Relaxed point defects in SrZrB2S6 (R-3)

Each is one defect in a periodic cell, named by the atoms that it adds and removes. Nearby atoms may have rearranged, and its site needn't be the most stable one. Unless it was free, the lattice is the bulk crystal's, which may come from another functional.

Zr in place of one Sr atom (B10S30Sr4Zr6, charge +2), loosely relaxed in r2SCAN:
50
Lattice="-6.1935 -3.5758 6.8265 -9.2903 5.3637 0 -6.1935 -7.1517 -6.8265" pbc="T T T"
Zr -6.334 -7.15 -6.742
S -8.336 -7.036 -5.165
S -4.955 -5.352 -5.227
S -14.558 -3.774 -5.239
S -10.969 -5.332 -5.079
S -11.585 -1.77 -5.114
B -9.154 -5.375 -5.04
S -8.197 -3.845 -4.99
Zr -12.271 -3.679 -3.574
Zr -6.138 -3.557 -3.491
B -15.391 -1.829 -2.119
B -9.316 -1.842 -2.066
S -13.066 -5.636 -2.022
S -10.331 -3.354 -2.004
S -16.474 -3.289 -2.039
S -13.599 -2.09 -2.037
S -7.501 -2.035 -1.986
S -10.439 -7.347 -1.854
B -12.25 -7.249 -1.876
S -6.782 -5.518 -1.943
S -4.06 -3.163 -1.92
S -10.07 -0.197 -1.863
B -3.078 -1.636 -1.821
Sr -9.125 -5.318 0.009
Sr -15.298 -5.241 -0.046
Sr -12.565 -0.069 -0.038
Sr -6.377 -0.129 0.027
S -11.601 -5.166 1.838
B -18.599 -3.732 1.801
S -11.241 1.974 1.798
S -14.165 -3.315 1.948
S -17.615 -2.202 1.906
B -9.429 1.88 1.855
B -12.347 -3.516 2.037
S -8.05 -3.265 1.974
S -11.329 -2.011 1.979
S -5.191 -2.022 2.039
S -14.854 0.182 1.967
S -8.607 0.272 2.001
B -6.25 -3.502 2.097
Zr -15.522 -1.803 3.467
Zr -9.364 -1.7 3.531
Zr -12.439 3.343 3.57
S -13.472 -1.53 4.975
B -12.507 -0.008 5.026
S -10.696 -0.016 5.021
S -10.088 -3.595 5.081
S -7.144 -1.583 5.236
S -16.719 -0.007 5.221
S -13.35 1.636 5.245

Zr in place of one Sr atom (B10S30Sr4Zr6, charge +1, atomic moments summing to 0.7 μB), loosely relaxed in r2SCAN:
50
Lattice="-6.1935 -3.5758 6.8265 -9.2903 5.3637 0 -6.1935 -7.1517 -6.8265" pbc="T T T"
S -4.962 -5.326 -5.203
S -14.526 -3.784 -5.202
S -8.364 -7.081 -5.101
S -11.612 -1.727 -5.072
B -9.176 -5.434 -4.974
S -10.998 -5.327 -5.034
S -8.195 -3.915 -4.97
Zr -12.339 -3.674 -3.572
Zr -6.111 -3.594 -3.503
B -15.408 -1.837 -2.068
B -9.309 -1.846 -2.054
S -13.107 -5.606 -2.005
S -10.349 -3.339 -2.006
S -13.608 -2.064 -2.008
S -7.496 -2.044 -1.98
S -10.493 -7.325 -1.86
B -12.307 -7.233 -1.897
S -6.807 -5.523 -1.93
S -16.496 -3.292 -1.945
S -4.077 -3.194 -1.922
B -3.058 -1.681 -1.858
S -10.051 -0.192 -1.853
Sr -15.327 -5.3 -0.003
Sr -9.155 -5.318 0.006
Sr -12.535 -0.054 -0.02
Sr -6.332 -0.091 -0.002
Zr -0.019 -0.002 0.01
S -11.641 -5.176 1.826
B -18.615 -3.684 1.843
S -14.184 -3.306 1.947
S -17.599 -2.17 1.912
S -14.856 0.165 1.938
S -11.187 1.946 1.851
B -9.372 1.86 1.884
B -12.373 -3.515 2.03
S -8.062 -3.302 1.976
S -5.182 -2.061 1.968
S -11.326 -2.03 1.985
S -8.57 0.235 1.988
B -6.26 -3.522 2.065
Zr -12.385 3.546 3.431
Zr -15.562 -1.766 3.488
Zr -9.328 -1.706 3.551
S -13.478 -1.473 4.964
S -10.675 -0.053 5.023
B -12.495 0.044 4.976
S -10.065 -3.639 5.053
S -13.311 1.693 5.123
S -7.156 -1.586 5.193
S -16.712 -0.043 5.188

Zr in place of one B atom (B9S30Sr5Zr6, charge +1), loosely relaxed in r2SCAN:
50
Lattice="-6.1935 -3.5758 6.8265 -9.2903 5.3637 0 -6.1935 -7.1517 -6.8265" pbc="T T T"
S -11.637 -1.78 -5.06
S -10.964 -5.316 -4.897
S -8.144 -3.926 -4.938
S -4.976 -5.392 -4.751
B -9.163 -5.392 -4.738
S -14.496 -3.71 -4.739
S -8.365 -7.055 -4.631
Zr -12.121 -3.604 -3.335
Zr -6.165 -3.391 -3.341
Zr -15.433 -1.804 -2.965
B -9.262 -1.712 -2.013
S -7.452 -1.67 -2.048
B -3.052 -1.702 -1.993
B -12.379 -7.139 -1.932
S -13.049 -5.461 -1.863
S -10.081 -3.33 -1.915
S -10.174 -0.153 -1.925
S -6.86 -5.171 -1.761
S -4.136 -3.155 -1.849
S -13.332 -2.087 -1.793
S -10.602 -7.429 -1.696
S -16.75 -3.429 -1.698
Sr -15.405 -5.514 -0.023
Sr -9.195 -5.404 0.073
Sr -6.166 -0.041 0.053
Sr -12.469 0.109 0.054
S -14.211 -3.34 1.7
S -11.65 -5.188 1.783
S -8.04 -3.236 1.784
S -11.359 -2.051 1.834
S -14.921 0.11 1.788
B -6.257 -3.553 1.938
B -12.408 -3.534 1.865
S -17.656 -2.223 1.909
S -5.117 -2.136 1.893
S -11.115 2.019 1.919
B -18.612 -3.75 2.008
S -8.5 0.295 1.96
B -9.323 1.897 2.085
Zr -15.527 -1.861 3.341
Zr -9.349 -1.715 3.388
Zr -12.501 3.396 3.606
S -16.744 -0.135 4.825
S -13.493 -1.637 4.912
S -7.314 -1.404 4.928
B -12.503 -0.128 4.852
S -13.356 1.471 4.922
S -9.968 -3.623 5.019
S -10.695 -0.211 4.969
Sr -6.371 -3.536 6.719

B in place of one S atom (B11S29Sr5Zr5, charge +1), loosely relaxed in r2SCAN:
50
Lattice="-6.1935 -3.5758 6.8265 -9.2903 5.3637 0 -6.1935 -7.1517 -6.8265" pbc="T T T"
S -4.917 -5.133 -5.05
S -8.178 -3.666 -4.951
S -8.541 -6.789 -4.927
S -11.111 -5.009 -4.913
S -14.382 -3.879 -4.855
S -11.702 -1.648 -4.854
B -9.327 -5.162 -4.804
B -8.146 -2.138 -3.709
Zr -9.326 -8.832 -3.454
Zr -6.075 -3.544 -3.452
Zr -12.404 -3.528 -3.229
B -9.326 -1.945 -2.563
B -12.47 -7.133 -1.956
S -10.662 -7.282 -1.947
S -16.607 -3.065 -1.881
B -3.151 -1.79 -1.865
B -15.5 -1.625 -1.907
S -13.219 -5.489 -1.774
S -6.941 -5.328 -1.841
S -10.344 -3.284 -1.796
S -9.676 -0.279 -1.829
S -10.635 3.265 -1.813
S -13.71 -1.892 -1.713
S -4.308 -3.166 -1.626
Sr -15.721 -5.252 -0.096
Sr -9.25 -5.502 -0.031
Sr -12.136 0.043 -0.02
Sr -9.275 5.283 0.001
Sr -6.147 0.098 0.094
S -7.967 -3.459 1.839
S -5.137 -2.143 1.872
S -14.639 0.062 1.894
S -8.594 0.141 1.857
S -11.073 2.077 1.892
B -6.156 -3.665 1.954
B -18.611 -3.564 2.014
S -17.48 -2.138 1.956
S -11.468 -2.11 1.966
B -9.275 1.829 2.019
S -11.256 -5.218 2.071
B -12.239 -3.726 2.093
S -14.073 -3.97 2.245
Zr -9.26 -1.821 3.371
Zr -15.477 -1.816 3.513
B -12.371 0.061 4.844
S -10.573 -0.18 4.874
S -9.976 -3.671 5.042
S -7.295 -1.484 4.967
S -13.464 -1.39 5.04
S -13.067 1.736 4.967

B in place of one S atom (B11S29Sr5Zr5, charge -1), loosely relaxed in r2SCAN:
50
Lattice="-6.1935 -3.5758 6.8265 -9.2903 5.3637 0 -6.1935 -7.1517 -6.8265" pbc="T T T"
Sr -15.393 -1.717 -6.745
S -8.347 -3.95 -5.173
S -11.205 -5.31 -5.086
S -8.536 -7.041 -4.974
B -9.383 -5.415 -5.024
S -14.426 -3.826 -4.828
S -11.615 -1.647 -4.831
Zr -6.384 -3.489 -3.478
Zr -12.219 -3.721 -3.393
B -7.846 -1.731 -3.203
B -9.238 -1.764 -2.355
S -10.615 -7.318 -1.956
B -12.423 -7.176 -1.995
S -10.224 -3.282 -1.917
S -16.564 -3.174 -1.857
B -15.427 -1.746 -1.928
B -3.288 -1.664 -1.86
S -13.174 -5.528 -1.825
S -6.883 -5.439 -1.845
S -13.641 -2.021 -1.791
S -4.402 -3.08 -1.742
S -9.93 -0.137 -1.726
S -10.756 3.448 -1.671
Sr -6.592 -0.545 -0.422
Sr -12.463 0.126 -0.051
Sr -9.222 -5.505 -0.037
Sr -15.486 -5.18 0.108
S -11.005 -8.64 1.83
S -7.972 -3.375 1.77
S -5.125 -2.128 1.828
S -11.33 -2.049 1.773
S -11.423 -5.23 1.893
S -8.478 0.18 1.869
S -11.06 1.952 1.888
B -6.166 -3.612 1.969
B -18.524 -3.549 2.03
S -17.353 -2.135 1.959
S -14.678 0.101 2.029
B -9.245 1.838 1.984
B -12.167 -3.616 2.104
S -13.928 -3.701 2.655
Zr -3.08 -1.761 3.365
Zr -9.302 -1.713 3.351
Zr -15.567 -1.655 3.746
S -7.239 -1.535 4.867
S -10.52 -0.099 4.938
S -10.151 -3.565 4.967
B -12.332 0.066 4.952
S -13.065 1.724 5.014
S -13.439 -1.361 5.182

B in place of one S atom (B11S29Sr5Zr5, charge -3), loosely relaxed in r2SCAN:
50
Lattice="-6.1935 -3.5758 6.8265 -9.2903 5.3637 0 -6.1935 -7.1517 -6.8265" pbc="T T T"
Sr -15.395 -1.764 -6.744
S -11.207 -5.28 -5.143
S -8.546 -6.986 -4.955
S -4.905 -5.145 -4.968
S -11.627 -1.605 -4.991
B -9.391 -5.342 -4.906
S -14.448 -3.89 -4.906
S -8.426 -3.852 -4.757
Zr -12.194 -3.6 -3.47
Zr -9.228 -8.879 -3.438
Zr -6.233 -3.315 -3.23
B -7.694 -2.232 -2.057
B -12.371 -7.131 -1.97
S -13.163 -5.508 -1.973
S -13.657 -2.029 -1.955
B -15.455 -1.797 -2.01
S -10.556 -7.275 -1.899
S -6.896 -5.521 -1.926
S -16.526 -3.285 -1.853
B -9.2 -1.757 -1.894
B -3.058 -1.755 -1.868
S -9.929 -0.046 -1.889
S -4.058 -3.249 -1.745
S -10.478 -3.125 -1.722
Sr -6.491 -0.406 -0.3
Sr -9.168 -5.231 -0.075
Sr -12.309 -0.161 -0.034
Sr -15.379 -5.387 0.075
S -11.706 -5.271 1.672
S -17.522 -2.048 1.848
S -8.593 0.125 1.846
S -14.703 0.193 1.829
S -11.124 1.972 1.812
B -18.619 -3.525 1.91
S -14.214 -3.361 1.913
S -7.965 -3.333 1.911
S -5.133 -2.02 1.898
B -9.307 1.803 1.934
B -12.411 -3.64 1.999
B -6.144 -3.523 1.961
S -11.347 -2.144 2.042
Zr -15.52 -1.744 3.43
Zr -9.281 -1.767 3.468
B -12.36 0.039 4.866
S -13.131 1.683 4.914
S -10.064 -3.695 4.982
S -7.223 -1.463 5.028
S -13.403 -1.436 4.951
S -10.543 -0.092 4.955
S -16.725 -0.044 4.964

B in place of one S atom (B11S29Sr5Zr5, charge +2, atomic moments summing to 0.5 μB), loosely relaxed in r2SCAN:
50
Lattice="-6.1935 -3.5758 6.8265 -9.2903 5.3637 0 -6.1935 -7.1517 -6.8265" pbc="T T T"
S -8.471 -6.749 -4.9
S -14.336 -3.918 -4.885
S -8.124 -3.609 -4.851
S -11.038 -4.978 -4.82
S -11.549 -1.7 -4.785
B -9.262 -5.139 -4.726
B -8.403 -2.059 -3.782
Zr -9.325 -8.823 -3.466
Zr -5.849 -3.793 -3.482
Zr -12.443 -3.558 -3.173
B -9.483 -1.863 -2.53
S -10.661 -7.294 -1.929
B -12.468 -7.16 -1.937
S -7.007 -5.288 -1.851
S -16.593 -3.04 -1.926
B -3.168 -1.797 -1.904
B -15.526 -1.579 -1.939
S -13.224 -5.513 -1.751
S -13.734 -1.81 -1.773
S -9.757 -0.197 -1.821
S -10.414 -3.215 -1.698
S -4.256 -3.235 -1.639
Sr -15.746 -5.236 -0.183
Sr -9.308 -5.474 -0.015
Sr -9.288 5.189 -0.044
Sr -12.128 -0.02 0.062
Sr -6.14 0.202 0.151
S -10.965 -8.819 1.684
S -7.967 -3.451 1.823
S -8.655 0.113 1.823
S -11.062 2.136 1.83
B -6.154 -3.632 1.937
S -17.406 -2.156 1.865
S -5.149 -2.105 1.855
S -14.634 0.096 1.888
B -18.447 -3.623 1.973
S -11.497 -2.205 2.004
B -9.278 1.822 1.992
S -11.346 -5.311 2.113
B -12.294 -3.796 2.142
S -14.139 -3.942 2.246
Zr -9.245 -1.841 3.385
Zr -15.449 -1.754 3.51
B -12.37 0.087 4.85
S -16.843 -0.248 4.922
S -10.581 -0.193 4.856
S -10.047 -3.708 5.019
S -7.286 -1.515 4.988
S -13.028 1.775 5.001
S -13.486 -1.345 5.074

B in place of one S atom (B11S29Sr5Zr5, charge -2, atomic moments summing to 0.5 μB), loosely relaxed in r2SCAN:
50
Lattice="-6.1935 -3.5758 6.8265 -9.2903 5.3637 0 -6.1935 -7.1517 -6.8265" pbc="T T T"
Sr -15.397 -1.761 -6.738
S -11.189 -5.286 -5.116
S -4.892 -5.127 -4.988
S -11.634 -1.625 -4.975
S -8.538 -7.006 -4.942
B -9.368 -5.362 -4.912
S -14.439 -3.88 -4.893
S -8.379 -3.879 -4.841
Zr -12.21 -3.614 -3.468
Zr -18.516 -3.548 -3.437
Zr -6.248 -3.387 -3.241
B -7.721 -2.179 -2.145
B -12.372 -7.14 -1.978
S -13.657 -2.009 -1.961
B -15.455 -1.793 -1.986
S -10.561 -7.302 -1.91
S -13.149 -5.508 -1.938
S -6.904 -5.513 -1.85
S -16.526 -3.278 -1.854
B -9.239 -1.736 -1.938
B -3.073 -1.733 -1.897
S -9.982 -0.053 -1.879
S -4.077 -3.223 -1.776
S -10.439 -3.165 -1.75
Sr -6.46 -0.417 -0.261
Sr -9.247 -5.316 -0.016
Sr -12.375 -0.098 -0.034
Sr -15.402 -5.367 0.079
S -11.685 -5.218 1.791
S -11.106 1.97 1.815
B -18.605 -3.538 1.93
S -14.189 -3.323 1.903
S -7.975 -3.332 1.865
S -17.5 -2.073 1.872
S -5.126 -2.046 1.902
S -8.56 0.138 1.858
S -14.718 0.179 1.86
B -9.292 1.809 1.947
B -12.387 -3.565 1.98
B -6.159 -3.533 1.965
S -11.321 -2.084 1.956
Zr -9.266 -1.751 3.442
Zr -15.516 -1.732 3.456
B -12.36 0.02 4.868
S -13.126 1.664 4.926
S -10.067 -3.673 4.969
S -13.407 -1.459 4.967
S -7.223 -1.477 4.992
S -10.545 -0.113 4.95
S -16.736 -0.046 4.958

B in place of one Zr atom (B11S30Sr5Zr4, charge -1), relaxed in r2SCAN:
50
Lattice="-6.1935 -3.5758 6.8265 -9.2903 5.3637 0 -6.1935 -7.1517 -6.8265" pbc="T T T"
S -8.25 -3.874 -5.19
S -8.506 -7.01 -5.064
S -11.692 -1.842 -4.986
B -9.269 -5.37 -4.937
S -11.077 -5.224 -4.792
S -14.457 -3.906 -4.683
Zr -6.17 -3.496 -3.722
Zr -9.401 -8.839 -3.44
Zr -12.377 -3.612 -3.26
S -6.947 -5.464 -2.334
S -9.96 -0.282 -2.282
S -4.251 -3.342 -2.167
B -9.122 -1.931 -2.103
B -15.403 -1.682 -2.09
S -7.328 -1.946 -2.013
B -12.372 -7.2 -1.915
S -16.538 -3.069 -1.857
S -10.557 -7.251 -1.802
S -13.17 -5.563 -1.801
S -10.192 -3.336 -1.776
S -13.593 -1.851 -1.831
B -3.169 -1.91 -1.818
S -10.884 3 -1.202
Sr -15.669 -5.338 -0.15
Sr -6.173 0.227 -0.068
Sr -12.297 0.395 -0.059
Sr -9.135 5.073 -0.12
Sr -8.727 -5.533 0.035
S -15.055 0.254 1.13
S -10.954 -8.681 1.596
S -11.706 -5.041 1.641
B -6.28 -3.506 1.64
S -14.404 -3.263 1.739
S -8.106 -3.239 1.783
S -5.131 -2.055 1.791
S -8.567 0.112 1.87
B -18.53 -3.728 1.981
B -12.49 -3.467 2.018
S -11.629 -1.906 2.105
S -17.308 -2.376 2.178
B -9.292 1.746 2.171
S -11.09 1.873 2.238
B -15.787 -3.208 2.899
Zr -9.341 -1.819 3.481
S -10.039 -3.779 4.906
S -7.187 -1.558 4.907
S -10.622 -0.343 5.098
B -12.426 0.075 5.113
S -12.88 1.868 5.122
S -13.708 -1.084 5.4
